Relaxed surfaces of LaSnBi (Cmcm)

Miller indices refer to the conventional cell with roughly a = 4.6 Å, b = 17.9 Å, c = 4.4 Å. A slab's termination, or an adsorbate's site, needn't be the most stable one. Unless it was free, the lattice is the bulk crystal's, which may come from another functional.

A (130) slab with Bi4La2 beyond the crystal's formula (10 Bi, 8 La and 6 Sn atoms), relaxed in PBEsol:
24
Lattice="4.4498 0 0 0 11.1738 0 0 0 28.3605" pbc="T T F"
Bi 1.112 0.819 7.758
Bi 1.112 7.632 8.056
La 1.112 4.194 8.24
La 3.337 9.892 9.433
Sn 3.337 6.227 9.512
Bi 3.337 2.077 9.594
Bi 1.112 3.703 11.45
La 1.112 7.207 11.705
Sn 1.112 10.804 11.731
Sn 3.337 9.318 12.951
La 3.337 1.703 13.08
Bi 3.337 5.169 13.298
Bi 1.112 6.636 15.063
La 1.112 10.102 15.281
Sn 1.112 2.487 15.41
Sn 3.337 1.001 16.63
La 3.337 4.599 16.656
Bi 3.337 8.102 16.911
Sn 1.112 5.578 18.849
Bi 1.112 9.728 18.767
La 1.112 1.914 18.927
La 3.337 7.611 20.121
Bi 3.337 4.173 20.305
Bi 3.337 10.986 20.603

A (130) slab with Bi4La2 beyond the crystal's formula (14 Bi, 12 La and 10 Sn atoms), relaxed in PBEsol:
36
Lattice="8.8995 0 0 0 11.1738 0 0 0 24.7347" pbc="T T F"
Bi 5.557 0.942 7.772
Bi 1.122 0.958 7.758
Bi 1.106 7.761 8.005
Sn 5.568 7.756 8.128
La 5.56 4.328 8.244
La 1.116 4.342 8.285
Sn 3.363 6.402 9.442
Sn 7.761 6.397 9.45
La 3.351 9.973 9.426
La 7.773 9.978 9.428
Bi 3.333 2.173 9.603
Bi 7.792 2.175 9.583
Bi 1.113 3.741 11.492
Bi 5.563 3.76 11.472
La 1.113 7.22 11.671
La 5.561 7.25 11.717
Sn 1.12 10.79 11.746
Sn 5.555 10.789 11.763
La 7.788 1.683 13.018
Sn 3.33 9.316 12.988
Sn 7.794 9.318 12.972
La 3.336 1.713 13.064
Bi 3.336 5.192 13.243
Bi 7.786 5.173 13.262
Bi 1.116 6.76 15.132
Bi 5.557 6.757 15.151
Sn 1.087 2.531 15.292
Sn 5.588 2.536 15.285
La 1.099 10.134 15.308
La 5.576 10.129 15.307
La 3.334 4.591 16.45
La 7.789 4.605 16.49
Sn 7.782 1.177 16.607
Bi 3.344 1.172 16.73
Bi 3.327 7.975 16.977
Bi 7.793 7.991 16.963

A (130) slab (8 Bi, 8 La and 8 Sn atoms), relaxed in PBEsol:
24
Lattice="4.4498 0 0 0 11.1738 0 0 0 28.3605" pbc="T T F"
Bi 1.112 0.998 7.773
Sn 1.112 7.793 8.12
La 1.112 4.368 8.291
Sn 3.337 6.451 9.393
La 3.337 9.995 9.394
Bi 3.337 2.185 9.62
Bi 1.112 3.745 11.505
La 1.112 7.227 11.706
Sn 1.112 10.818 11.718
Sn 3.337 9.337 12.923
La 3.337 1.711 13.089
Bi 3.337 5.156 13.295
Bi 1.112 6.649 15.066
La 1.112 10.094 15.272
Sn 1.112 2.468 15.438
Sn 3.337 0.987 16.643
La 3.337 4.578 16.655
Bi 3.337 8.06 16.856
Bi 1.112 9.62 18.741
La 1.112 1.81 18.966
Sn 1.112 5.354 18.968
La 3.337 7.437 20.069
Sn 3.337 4.012 20.241
Bi 3.337 10.807 20.587

A (130) slab with Sn4 beyond the crystal's formula (6 Bi, 6 La and 10 Sn atoms), relaxed in PBEsol:
22
Lattice="4.4498 0 0 0 11.1738 0 0 0 31.3302" pbc="T T F"
Sn 1.112 7.276 8.688
Sn 3.337 5.712 9.639
Bi 1.112 0.92 11.141
La 1.112 4.322 11.449
Sn 1.112 7.916 11.507
Sn 3.337 6.362 12.751
La 3.337 10.035 12.794
Bi 3.337 2.171 12.918
Bi 1.112 3.779 14.803
La 1.112 7.222 14.921
Sn 1.112 10.819 15.084
Sn 3.337 9.288 16.246
La 3.337 1.711 16.409
Bi 3.337 5.154 16.528
Bi 1.112 6.761 18.412
La 1.112 10.072 18.536
Sn 1.112 2.571 18.58
Sn 3.337 1.017 19.823
La 3.337 4.611 19.881
Bi 3.337 8.013 20.189
Sn 1.112 3.221 21.691
Sn 3.337 1.657 22.642

A (130) slab with La2Sn10 beyond the crystal's formula (10 Bi, 12 La and 20 Sn atoms), relaxed in PBEsol:
42
Lattice="8.8995 0 0 0 11.1738 0 0 0 31.3302" pbc="T T F"
Sn 1.105 7.338 8.736
Sn 5.561 7.316 8.7
Sn 3.335 5.767 9.676
Sn 7.782 5.763 9.679
Bi 5.512 1.01 11.203
La 1.11 4.396 11.502
La 5.558 4.353 11.484
Sn 5.557 7.954 11.527
Sn 1.111 7.974 11.563
Bi 7.902 2.138 12.803
Sn 3.337 6.409 12.775
Sn 7.782 6.411 12.777
La 7.725 10.073 12.828
Bi 3.222 2.166 12.852
La 3.389 10.069 12.851
Bi 5.611 3.725 14.742
Bi 1.053 3.83 14.835
La 1.111 7.211 14.966
La 5.565 7.207 14.958
Sn 1.112 10.818 15.061
Sn 5.561 10.816 15.095
Sn 7.788 9.29 16.235
Sn 3.338 9.288 16.27
La 3.339 1.722 16.364
La 7.784 1.726 16.372
Bi 3.396 5.103 16.496
Bi 7.738 5.208 16.588
Bi 1.228 6.767 18.478
Bi 5.448 6.795 18.527
La 1.06 10.038 18.48
La 5.624 10.033 18.502
Sn 1.113 2.524 18.555
Sn 5.567 2.521 18.553
Sn 3.339 0.958 19.767
Sn 7.792 0.979 19.803
La 3.34 4.537 19.828
La 7.791 4.58 19.846
Bi 7.838 7.923 20.127
Sn 1.115 3.165 21.654
Sn 5.567 3.17 21.651
Sn 3.344 1.595 22.594
Sn 7.788 1.617 22.63
